Relaxed point defects in Ca6Ge2O (P21/c)

Each is one defect in a periodic cell, named by the atoms that it adds and removes. Nearby atoms may have rearranged, and its site needn't be the most stable one. Unless it was free, the lattice is the bulk crystal's, which may come from another functional.

One interstitial Cu atom (Ca36CuGe12O6, charge -3), relaxed in r2SCAN:
55
Lattice="6.7788 6.9097 -0.0026 6.7913 0 9.6315 6.7664 -6.9097 -9.6367" pbc="T T T"
Ca 13.166 0.14 -7.291
Ge 6.789 -3.662 -7.245
Ca 10.75 -3.049 -7.204
Ge 10.16 -0.059 -7.186
Ca 8.943 -5.407 -5.309
Ca 8.23 -2.028 -5.158
Ca 8.784 1.52 -5.052
O 10.166 -3.242 -4.773
Ca 12.1 -4.783 -4.624
Ca 12.129 2.097 -4.52
Ca 11.516 -1.378 -4.422
Ca 9.738 -3.546 -2.504
Ge 17.041 0.342 -2.518
Ge 6.72 -3.147 -2.422
Ge 13.495 -3.116 -2.422
Ca 14.094 -0.057 -2.441
Ge 10.194 0.327 -2.411
Ca 9.784 3.478 -2.427
Ca 7.137 -0.103 -2.346
Ca 18.366 -1.267 -0.454
Ca 11.628 -1.359 -0.352
Ca 12.231 1.997 -0.393
Ca 12.265 -4.885 -0.346
Ca 4.736 -1.287 -0.159
Ca 5.45 2.032 -0.209
O 13.516 -6.881 -0.04
O 6.839 -0.068 -0.034
O 13.578 0.018 -0.036
Ca 8.13 -2.007 0.242
Ca 14.89 -1.979 0.291
Ca 8.74 1.351 0.26
Ca 15.527 1.381 0.275
Ca 8.039 4.848 0.329
Ca 2.09 1.354 0.403
Ca 13.134 0.126 2.34
Cu 4.172 1.166 2.328
Ca 10.552 -3.431 2.425
Ge 10.112 -0.294 2.39
Ca 6.521 -0.024 2.365
Ge 6.974 2.971 2.39
Ge 13.654 3.171 2.373
Ca 10.543 3.316 2.432
Ge 9.733 6.08 2.379
Ca 8.168 4.735 4.448
Ca 8.234 -2.091 4.512
Ca 8.824 1.428 4.528
O 10.182 -3.428 4.825
O 10.2 3.366 4.865
Ca 11.437 5.498 4.957
Ca 11.544 -1.474 5.062
Ca 12.114 2.089 5.193
Ge 10.256 0.223 7.19
Ca 9.753 3.389 7.178
Ge 13.537 3.741 7.215
Ca 7.244 -0.08 7.258

One interstitial Cu atom (Ca36CuGe12O6, charge -2, atomic moments summing to 0.3 μB), relaxed in r2SCAN:
55
Lattice="6.7788 6.9097 -0.0026 6.7913 0 9.6315 6.7664 -6.9097 -9.6367" pbc="T T T"
Ca 13.147 0.132 -7.307
Ge 6.788 -3.677 -7.249
Ca 10.746 -3.022 -7.178
Ge 10.137 -0.064 -7.197
Ca 8.919 -5.399 -5.324
Ca 8.224 -2.021 -5.159
Ca 8.772 1.521 -5.063
O 10.163 -3.25 -4.784
Ca 12.098 -4.795 -4.62
Ca 12.119 2.087 -4.519
Ca 11.524 -1.389 -4.401
Ca 9.727 -3.557 -2.515
Ge 17.049 0.342 -2.518
Ge 6.708 -3.142 -2.424
Ge 13.493 -3.11 -2.423
Ca 14.091 -0.051 -2.427
Ge 10.2 0.327 -2.403
Ca 9.778 3.452 -2.435
Ca 7.135 -0.089 -2.343
Ca 18.381 -1.287 -0.471
Ca 12.242 -4.888 -0.357
Ca 11.641 -1.374 -0.355
Ca 12.218 1.99 -0.399
Ca 4.757 -1.323 -0.174
Ca 5.435 2.027 -0.209
O 13.52 -6.881 -0.041
O 6.836 -0.059 -0.029
O 13.584 0.018 -0.036
Ca 8.155 -2.004 0.23
Ca 14.913 -1.973 0.306
Ca 8.738 1.361 0.254
Ca 15.511 1.406 0.286
Ca 8.064 4.854 0.329
Ca 2.07 1.371 0.412
Ca 13.13 0.128 2.335
Cu 4.18 1.179 2.328
Ca 10.55 -3.409 2.434
Ge 10.104 -0.283 2.394
Ca 6.556 -0.054 2.35
Ge 6.961 2.973 2.395
Ge 13.648 3.188 2.368
Ca 10.551 3.312 2.441
Ge 9.755 6.088 2.381
Ca 8.179 4.75 4.449
Ca 8.235 -2.089 4.52
Ca 8.812 1.435 4.528
O 10.181 -3.431 4.821
O 10.197 3.37 4.857
Ca 11.46 5.472 4.974
Ca 11.552 -1.479 5.072
Ca 12.111 2.078 5.198
Ge 10.27 0.239 7.201
Ca 9.751 3.371 7.169
Ge 13.533 3.746 7.215
Ca 7.25 -0.07 7.268

One interstitial Cu atom (Ca36CuGe12O6, atomic moments summing to 0.3 μB), relaxed in r2SCAN:
55
Lattice="6.7788 6.9097 -0.0026 6.7913 0 9.6315 6.7664 -6.9097 -9.6367" pbc="T T T"
Ge 6.842 -3.695 -7.255
Ca 13.102 0.165 -7.29
Ca 10.497 -3.061 -7.162
Ge 10.119 -0.101 -7.217
Ca 8.89 -5.415 -5.231
Ca 8.164 -2.038 -5.109
Ca 8.793 1.508 -5.1
O 3.386 -3.438 -4.802
O 10.109 -3.305 -4.778
Ca 12.102 -4.779 -4.509
Ca 12.106 2.091 -4.507
Ca 11.499 -1.407 -4.443
Ca 9.719 -3.552 -2.491
Ge 17.044 0.313 -2.452
Ge 6.698 -3.142 -2.427
Ge 13.496 -3.101 -2.425
Ca 7.195 -0.093 -2.381
Ca 14.06 -0.052 -2.432
Ge 10.224 0.322 -2.409
Ca 9.773 3.427 -2.431
Ca 12.221 -4.894 -0.353
Ca 11.636 -1.364 -0.362
Ca 18.385 -1.344 -0.395
Ca 12.226 1.98 -0.392
Ca 5.453 1.964 -0.335
Ca 4.805 -1.331 -0.23
O 6.877 -0.072 -0.065
O 13.548 -6.898 -0.014
O 13.579 0.025 -0.037
Ca 8.179 -2.036 0.17
Ca 8.759 1.341 0.24
Ca 14.88 -1.961 0.258
Ca 2.014 1.351 0.336
Ca 15.52 1.397 0.282
Ca 8.045 4.864 0.318
Ca 6.713 -0.179 2.339
Ca 13.148 0.121 2.341
Ca 10.578 -3.366 2.432
Ge 3.095 -0.609 2.354
Ge 10.12 -0.251 2.407
Cu 4.496 1.261 2.392
Ge 6.641 2.956 2.371
Ge 13.66 3.22 2.367
Ca 10.648 3.374 2.434
Ca 8.152 4.745 4.431
Ca 8.241 -2.117 4.568
Ca 8.837 1.427 4.556
O 10.151 3.408 4.798
Ca 11.477 5.494 5.023
Ca 11.538 -1.461 5.101
Ca 12.115 2.091 5.185
Ge 10.254 0.262 7.206
Ca 9.739 3.393 7.159
Ge 13.508 3.776 7.219
Ca 7.224 -0.078 7.275

One interstitial Cu atom (Ca72CuGe24O12, charge +1), relaxed in r2SCAN:
109
Lattice="-6.7913 6.9097 -9.6315 -6.7913 -6.9097 -9.6315 -13.5452 6.9097 9.6394" pbc="T T T"
Ca -13.961 0.167 -16.906
Ca -11.608 1.424 -14.589
O -10.182 -3.44 -14.443
O -10.256 3.388 -14.399
Ca -15.049 2.062 -14.085
Ca -10.677 -3.534 -12.08
Ca -17.408 3.419 -12.112
Ge -20.391 3.791 -12.072
Ca -13.133 -0.123 -11.951
Ge -10.132 0.27 -12
Ca -10.611 3.368 -12.038
Ge -13.615 3.761 -12.045
Ca -8.163 -4.929 -9.989
Ca -8.708 -1.405 -9.985
Ca -14.905 2.004 -9.981
Ca -8.122 1.964 -9.953
Ca -22.262 5.537 -10.012
Ca -15.478 5.519 -9.974
Ca -8.735 5.546 -9.973
O -13.572 0.016 -9.61
Ca -18.337 1.447 -9.408
Ca -12.195 -1.947 -9.264
Ca -11.627 1.41 -9.258
Ca -18.937 4.992 -9.346
Ca -12.188 4.962 -9.26
Ca -7.267 0.039 -7.266
Ca -14.055 0.132 -7.264
Ca -20.78 6.88 -7.273
Ca -14.037 7.034 -7.269
Ge -6.691 -3.703 -7.229
Ca -9.689 -3.354 -7.175
Ge -10.225 -0.275 -7.22
Ge -17.06 -0.219 -7.221
Ge -6.644 3.078 -7.22
Ge -13.519 3.203 -7.216
Ge -20.319 3.415 -7.238
Ca -16.528 3.546 -7.178
Ca -9.642 3.561 -7.176
Ge -23.828 6.724 -7.194
Ge -17.015 6.652 -7.223
Ge -10.179 6.656 -7.22
Ca -12.106 -2.024 -5.182
Ca -4.693 1.45 -5.18
Ca -11.513 1.509 -5.176
Ca -5.342 4.828 -5.157
Ca -12.07 4.879 -5.194
Ca -11.542 8.426 -5.165
Ca -5.345 -2.085 -5.094
Ca -18.853 4.895 -5.12
Ca -18.305 8.407 -5.147
Ca -18.254 1.521 -5.036
O -10.168 -3.429 -4.824
O -16.921 3.489 -4.797
O -10.145 3.473 -4.826
Ca -15.596 -1.457 -4.469
Ca -8.804 -1.467 -4.472
Ca -14.975 2.102 -4.46
Ca -8.215 2.063 -4.457
Ca -15.55 5.453 -4.504
Ca -8.794 5.454 -4.472
Ca -21.824 8.964 -4.481
Ca -15.017 9.002 -4.467
Ca -21.791 2.096 -4.431
Ca -22.359 5.434 -4.437
Ca -10.625 3.387 -2.456
Ca -17.452 10.294 -2.467
Ca -13.096 -0.047 -2.379
Ge -16.891 0.315 -2.414
Ge -10.098 0.292 -2.403
Ge -3.316 0.309 -2.417
Ca -17.33 3.436 -2.434
Ge -20.348 3.75 -2.392
Ge -13.619 3.77 -2.371
Ge -6.862 3.753 -2.389
Ca -13.078 6.831 -2.39
Ge -16.881 7.208 -2.421
Ge -10.084 7.23 -2.42
Ge -20.435 10.648 -2.419
Ca -6.3 -0.071 -2.347
Ca -19.867 6.855 -2.347
Ca -14.9 8.951 -0.415
Ca -14.909 1.996 -0.29
Ca -8.145 1.982 -0.334
Ca -8.72 5.532 -0.338
Ca -15.459 5.583 -0.329
O -13.547 0.021 -0.019
O -6.763 0.016 0.01
O -20.296 6.9 0.023
O -13.497 7.037 -0.045
Ca -18.415 1.341 0.19
Ca -11.613 1.415 0.334
Ca -18.965 4.924 0.302
Ca -18.993 11.816 0.344
Ca -4.84 1.422 0.368
Ca -12.217 5.011 0.376
Ca -18.335 8.26 0.397
Ca -13.821 7.403 2.338
Ge -13.446 3.011 2.413
Ge -6.716 3.191 2.408
Cu -14.807 4.881 2.435
Ge -16.774 6.511 2.425
Ca -16.881 3.176 2.477
Ca -9.693 3.57 2.455
Ca -16.49 10.554 2.462
Ca -12.124 4.883 4.413
O -10.177 3.488 4.808
Ca -15.607 5.416 5.157
Ca -13.122 6.782 7.248
O -13.547 6.902 9.614

One interstitial Fe atom (Ca36FeGe12O6, charge +2), loosely relaxed in r2SCAN:
55
Lattice="6.7788 6.9097 -0.0026 6.7913 0 9.6315 6.7664 -6.9097 -9.6367" pbc="T T T"
Ca 13.356 0.486 -7.428
Ca 10.333 -3.581 -7.194
Ge 6.827 -3.542 -7.214
Ge 10.44 -0.391 -7.21
Fe 12.434 -1.985 -7.035
Ca 8.85 1.445 -5.198
Ca 8.206 -2.08 -5.099
Ca 8.835 -5.465 -5.022
O 10.069 -3.514 -4.745
Ca 12.091 -4.779 -4.508
Ca 12.05 2.051 -4.483
Ca 11.465 -1.531 -4.428
Ge 13.514 -3.104 -2.473
Ca 9.683 3.391 -2.471
Ca 9.638 -3.595 -2.429
Ge 6.653 -3.115 -2.442
Ca 7.244 -0.059 -2.376
Ge 10.256 0.333 -2.415
Ge 16.993 0.253 -2.409
Ca 14.011 -0.1 -2.326
Ca 12.228 -4.896 -0.48
Ca 11.617 -1.393 -0.38
Ca 4.832 -1.34 -0.406
Ca 5.453 2.016 -0.372
Ca 18.441 -1.372 -0.298
Ca 12.258 1.99 -0.346
O 6.793 0 -0.04
O 13.584 -0.018 0.003
Ca 2.036 1.412 0.064
Ca 8.109 -2.026 0.302
Ca 14.914 -2.001 0.269
Ca 8.762 1.344 0.308
Ca 15.559 1.294 0.418
Ca 8.061 5.01 0.369
Ca 6.381 0.024 2.31
Ca 13.033 0.007 2.34
Ge 6.884 3.011 2.349
Ca 10.632 -3.359 2.421
Ge 10.051 -0.347 2.368
Ge 3.334 -0.163 2.361
Ge 13.669 3.069 2.385
Ca 10.684 3.585 2.422
Ca 8.122 4.867 4.323
Ca 8.248 -2.107 4.425
Ca 8.901 1.474 4.465
O 10.206 3.487 4.728
O 16.947 3.438 4.796
Ca 11.529 -1.489 5.117
Ca 12.151 2.103 5.14
Ca 11.492 5.487 5.082
Ca 9.763 3.507 7.081
Ca 7.258 -0.101 7.194
Ge 10.287 0.346 7.152
Ge 13.494 3.808 7.193
O 6.876 0.144 9.488

One interstitial Fe atom (Ca36FeGe12O6, charge +4), relaxed in r2SCAN:
55
Lattice="6.7788 6.9097 -0.0026 6.7913 0 9.6315 6.7664 -6.9097 -9.6367" pbc="T T T"
Ca 8.501 -5.281 -9.263
Ca 12.998 0.162 -7.272
Ge 6.775 -3.693 -7.228
Ca 10.785 -3.349 -7.18
Ge 10.053 -0.339 -7.229
Ca 8.802 -5.393 -5.234
Ca 8.245 -2.079 -5.231
Ca 8.818 1.48 -5.205
O 10.203 -3.462 -4.836
Ca 12.057 -4.855 -4.43
Ca 11.482 -1.465 -4.406
Ca 12.07 2.091 -4.427
Ca 9.656 -3.64 -2.48
Ge 17.024 0.163 -2.491
Ca 9.565 3.398 -2.473
Ge 6.733 -3.218 -2.399
Ge 13.554 -3.191 -2.408
Ca 7.299 -0.18 -2.37
Ca 14.042 -0.059 -2.357
Ge 10.239 0.368 -2.408
Ca 5.015 -1.634 -0.352
Ca 11.619 -1.395 -0.389
Ca 12.172 1.886 -0.378
Ca 12.098 -4.861 -0.326
Ca 18.424 -1.309 -0.253
Ca 5.1 1.493 -0.349
O 13.512 -6.724 0.024
O 6.794 -0.171 -0.035
O 13.542 0.014 0.003
Fe 6.718 3.463 0.041
Ca 8.642 1.365 0.223
Ca 8.22 -2.017 0.329
Ca 8.412 5.391 0.331
Ca 14.892 -1.87 0.382
Ca 15.454 1.423 0.393
Ca 6.44 0.016 2.302
Ge 7.068 3.2 2.31
Ge 3.444 -0.153 2.353
Ge 10.064 -0.147 2.45
Ca 13.046 0.096 2.361
Ge 13.545 3.221 2.421
Ca 10.64 -3.273 2.478
Ca 10.522 3.429 2.46
Ca 8.278 -2.016 4.428
Ca 8.276 4.906 4.542
Ca 8.783 1.519 4.619
O 10.175 3.461 4.827
O 16.9 3.486 4.829
Ca 11.566 5.406 5.003
Ca 12.078 2.032 5.118
Ca 11.539 -1.501 5.203
Ca 9.812 3.5 7.177
Ca 7.113 0.014 7.329
Ge 10.105 0.144 7.262
Ge 13.277 3.716 7.378

One interstitial Fe atom (Ca36FeGe12O6, atomic moments summing to 2 μB), loosely relaxed in r2SCAN:
55
Lattice="6.7788 6.9097 -0.0026 6.7913 0 9.6315 6.7664 -6.9097 -9.6367" pbc="T T T"
Ca 13.314 0.479 -7.341
Ca 10.242 -3.677 -7.19
Ge 6.807 -3.514 -7.232
Fe 12.33 -2.076 -7.21
Ge 10.329 -0.353 -7.206
Ca 8.826 1.45 -5.171
Ca 8.235 -2.044 -5.094
Ca 8.787 -5.467 -4.955
O 10.071 -3.513 -4.742
Ca 12.088 -4.802 -4.531
Ca 11.514 -1.489 -4.481
Ca 12.063 2.045 -4.444
Ge 13.501 -3.143 -2.453
Ca 9.68 3.383 -2.452
Ca 9.685 -3.546 -2.426
Ge 6.684 -3.13 -2.415
Ca 7.197 -0.049 -2.367
Ge 10.21 0.287 -2.397
Ge 16.996 0.257 -2.388
Ca 13.994 -0.106 -2.35
Ca 12.195 -4.918 -0.437
Ca 4.813 -1.362 -0.394
Ca 11.624 -1.407 -0.346
Ca 18.414 -1.377 -0.311
Ca 5.432 2.022 -0.309
Ca 12.22 1.98 -0.339
O 6.768 -0.011 -0.022
O 13.577 -0.014 0.003
Ca 1.99 1.391 0.055
Ca 8.123 -2 0.293
Ca 14.942 -1.973 0.259
Ca 8.729 1.366 0.324
Ca 15.528 1.344 0.381
Ca 8.056 4.984 0.387
Ca 6.351 0.003 2.334
Ca 10.615 -3.358 2.435
Ge 10.085 -0.316 2.384
Ge 3.295 -0.164 2.376
Ca 13.069 0.007 2.35
Ge 6.929 2.928 2.384
Ge 13.655 3.097 2.384
Ca 10.639 3.562 2.424
Ca 8.137 4.88 4.348
Ca 8.239 -2.088 4.451
Ca 8.838 1.47 4.477
O 10.189 3.481 4.745
O 16.94 3.441 4.807
Ca 11.552 -1.499 5.118
Ca 12.123 2.069 5.128
Ca 11.5 5.472 5.101
Ge 10.263 0.313 7.143
Ca 9.755 3.461 7.092
Ca 7.215 -0.119 7.204
Ge 13.483 3.762 7.203
O 6.85 0.126 9.518

One interstitial Fe atom (Ca36FeGe12O6, charge -2), relaxed in r2SCAN:
55
Lattice="6.7788 6.9097 -0.0026 6.7913 0 9.6315 6.7664 -6.9097 -9.6367" pbc="T T T"
Ge 6.825 -3.522 -7.253
Ca 13.212 0.404 -7.327
Ca 10.429 -3.63 -7.204
Fe 12.283 -2.02 -7.222
Ge 10.325 -0.365 -7.231
Ca 8.851 1.455 -5.188
Ca 8.271 -2.048 -5.147
Ca 8.811 -5.45 -5.032
O 10.096 -3.513 -4.775
O 10.165 3.456 -4.811
Ca 12.149 -4.773 -4.552
Ca 11.559 -1.473 -4.632
Ca 12.091 2.082 -4.441
Ca 9.727 -3.511 -2.473
Ge 13.511 -3.117 -2.453
Ge 6.706 -3.1 -2.409
Ca 14.028 -0.11 -2.387
Ca 7.224 -0.032 -2.367
Ge 10.247 0.3 -2.424
Ge 17.025 0.303 -2.403
Ca 9.672 3.384 -2.434
Ca 12.212 -4.903 -0.444
Ca 11.641 -1.387 -0.364
Ca 4.794 -1.326 -0.387
Ca 12.241 1.981 -0.364
Ca 5.462 2.05 -0.292
Ca 18.412 -1.351 -0.239
O 6.782 -0.022 -0.032
O 13.595 -0.01 -0.022
Ca 2.002 1.38 0.13
Ca 8.136 -1.989 0.28
Ca 14.973 -1.967 0.271
Ca 15.564 1.345 0.35
Ca 8.748 1.364 0.351
Ca 7.961 4.958 0.502
Ca 6.366 0.009 2.339
Ca 13.106 -0.002 2.332
Ca 10.641 -3.352 2.433
Ge 10.115 -0.331 2.395
Ge 3.335 -0.206 2.376
Ge 6.888 2.92 2.383
Ge 13.684 3.087 2.359
Ca 10.665 3.564 2.425
Ca 8.066 4.865 4.25
Ca 8.842 1.483 4.447
Ca 8.244 -2.098 4.454
O 10.223 3.483 4.746
Ca 11.57 -1.492 5.116
Ca 12.147 2.096 5.125
Ca 11.482 5.485 5.111
Ge 10.284 0.335 7.12
Ca 9.754 3.44 7.085
Ca 7.238 -0.128 7.224
Ge 13.501 3.766 7.205
O 6.866 0.16 9.505

One interstitial Fe atom (Ca36FeGe12O6, charge -1, atomic moments summing to 1.6 μB), relaxed in r2SCAN:
55
Lattice="6.7788 6.9097 -0.0026 6.7913 0 9.6315 6.7664 -6.9097 -9.6367" pbc="T T T"
Ca 13.246 0.442 -7.34
Ca 10.322 -3.67 -7.185
Ge 6.829 -3.521 -7.234
Fe 12.277 -2.087 -7.221
Ge 10.32 -0.38 -7.213
Ca 8.834 1.445 -5.187
Ca 8.238 -2.054 -5.105
Ca 8.781 -5.459 -4.993
O 10.15 3.445 -4.815
O 10.077 -3.52 -4.746
Ca 12.107 -4.8 -4.537
Ca 11.536 -1.496 -4.511
Ca 12.074 2.065 -4.433
Ca 9.694 -3.543 -2.442
Ge 6.683 -3.111 -2.397
Ge 13.5 -3.137 -2.449
Ca 14.012 -0.118 -2.362
Ca 7.205 -0.035 -2.364
Ge 10.218 0.291 -2.409
Ge 17.004 0.275 -2.389
Ca 9.661 3.379 -2.441
Ca 12.195 -4.911 -0.438
Ca 11.627 -1.398 -0.355
Ca 4.784 -1.341 -0.392
Ca 12.221 1.975 -0.351
Ca 18.419 -1.37 -0.299
Ca 5.42 2.018 -0.301
O 6.763 -0.015 -0.023
O 13.585 -0.015 -0.004
Ca 1.981 1.389 0.1
Ca 8.132 -1.994 0.291
Ca 14.958 -1.975 0.271
Ca 8.724 1.374 0.348
Ca 15.547 1.339 0.381
Ca 8.02 4.99 0.488
Ca 6.347 -0.027 2.33
Ca 13.071 -0.002 2.341
Ca 10.639 -3.342 2.444
Ge 10.087 -0.321 2.394
Ge 3.326 -0.171 2.381
Ge 6.893 2.895 2.385
Ge 13.671 3.081 2.369
Ca 10.655 3.565 2.431
Ca 8.101 4.88 4.277
Ca 8.234 -2.099 4.454
Ca 8.813 1.485 4.452
O 10.184 3.492 4.745
Ca 11.551 -1.495 5.127
Ca 12.125 2.086 5.131
Ca 11.484 5.475 5.114
Ge 10.272 0.333 7.125
Ca 9.739 3.451 7.088
Ca 7.231 -0.124 7.214
Ge 13.48 3.764 7.218
O 6.849 0.14 9.508

One interstitial Fe atom (Ca36FeGe12O6, charge +1, atomic moments summing to 2.6 μB), relaxed in r2SCAN:
55
Lattice="6.7788 6.9097 -0.0026 6.7913 0 9.6315 6.7664 -6.9097 -9.6367" pbc="T T T"
Ca 13.347 0.495 -7.398
Ca 10.213 -3.719 -7.175
Ge 6.842 -3.525 -7.239
Ge 10.349 -0.366 -7.222
Fe 12.346 -2.003 -7.147
Ca 8.844 1.453 -5.192
Ca 8.236 -2.037 -5.098
Ca 8.787 -5.459 -4.939
O 10.085 -3.515 -4.749
Ca 12.099 -4.816 -4.52
Ca 12.059 2.05 -4.463
Ca 11.499 -1.513 -4.442
Ge 13.53 -3.123 -2.475
Ca 9.697 3.385 -2.47
Ca 9.678 -3.551 -2.423
Ge 6.694 -3.138 -2.438
Ca 7.23 -0.053 -2.377
Ge 10.245 0.304 -2.407
Ge 16.978 0.251 -2.405
Ca 13.989 -0.092 -2.33
Ca 12.222 -4.891 -0.472
Ca 4.838 -1.363 -0.407
Ca 11.636 -1.398 -0.353
Ca 18.452 -1.351 -0.37
Ca 5.453 2.022 -0.341
Ca 12.236 1.995 -0.339
O 6.785 0 -0.029
O 13.598 -0.01 -0.001
Ca 2.013 1.396 0.038
Ca 8.13 -1.996 0.302
Ca 14.969 -1.96 0.257
Ca 8.745 1.376 0.318
Ca 15.543 1.357 0.388
Ca 8.092 4.984 0.361
Ca 6.351 0.026 2.325
Ca 13.078 0.018 2.341
Ca 10.643 -3.349 2.418
Ge 10.096 -0.311 2.367
Ge 3.293 -0.152 2.383
Ge 6.9 2.967 2.378
Ge 13.665 3.101 2.382
Ca 10.667 3.573 2.415
Ca 8.261 -2.085 4.424
Ca 8.182 4.875 4.362
Ca 8.861 1.469 4.459
O 10.189 3.491 4.734
O 10.187 -3.468 4.79
Ca 11.559 -1.485 5.115
Ca 12.14 2.078 5.121
Ca 11.522 5.476 5.093
Ge 10.294 0.333 7.149
Ca 9.776 3.47 7.081
Ca 7.269 -0.111 7.182
Ge 13.502 3.782 7.192
O 6.864 0.132 9.494

One interstitial Fe atom (Ca36FeGe12O6, charge +3, atomic moments summing to 2.6 μB), loosely relaxed in r2SCAN:
55
Lattice="6.7788 6.9097 -0.0026 6.7913 0 9.6315 6.7664 -6.9097 -9.6367" pbc="T T T"
Ca 13.344 0.472 -7.387
Ge 6.865 -3.559 -7.27
Ge 10.337 -0.467 -7.276
Fe 12.321 -2.03 -7.163
Ca 10.218 -3.745 -7.109
Ca 8.882 1.415 -5.226
Ca 8.215 -2.065 -5.102
Ca 8.779 -5.467 -4.912
O 10.168 3.424 -4.842
O 10.081 -3.523 -4.733
Ca 12.076 -4.79 -4.486
Ca 11.495 -1.522 -4.449
Ca 12.075 2.082 -4.437
Ge 13.561 -3.148 -2.472
Ca 9.67 3.349 -2.464
Ca 9.655 -3.538 -2.408
Ge 6.683 -3.106 -2.439
Ca 7.258 -0.066 -2.387
Ge 16.979 0.249 -2.418
Ge 10.255 0.302 -2.43
Ca 13.984 -0.117 -2.327
Ca 12.233 -4.865 -0.453
Ca 11.606 -1.381 -0.355
Ca 4.822 -1.343 -0.441
Ca 18.491 -1.291 -0.389
Ca 5.501 2.007 -0.379
Ca 12.248 2.007 -0.363
O 6.791 0.012 -0.047
O 13.585 -0.012 0.007
Ca 2.002 1.383 0.074
Ca 8.126 -2.006 0.303
Ca 14.934 -1.932 0.277
Ca 8.778 1.344 0.328
Ca 15.556 1.346 0.38
Ca 8.081 4.963 0.381
Ca 6.351 0.013 2.275
Ca 13.035 0.036 2.34
Ca 10.666 -3.334 2.419
Ge 10.051 -0.334 2.414
Ge 3.317 -0.135 2.404
Ge 6.871 2.94 2.396
Ge 13.671 3.09 2.379
Ca 10.696 3.6 2.402
Ca 8.262 -2.147 4.41
Ca 8.893 1.508 4.443
Ca 8.172 4.864 4.356
O 10.187 3.511 4.721
Ca 11.522 -1.469 5.146
Ca 12.169 2.108 5.119
Ca 11.495 5.471 5.093
Ca 9.775 3.491 7.043
Ca 7.309 -0.072 7.215
Ge 10.305 0.417 7.157
Ge 13.467 3.855 7.191
O 6.878 0.135 9.502
